Relaxed crystal structures

YPtSb (F-43m), relaxed in HSEsol:
{"group": "F-43m", "cell": {"a": 6.51}, "sites": [["Y", "4a", 0, 0, 0], ["Pt", "4c", 0.25, 0.25, 0.25], ["Sb", "4b", 0.5, 0.5, 0.5]]}
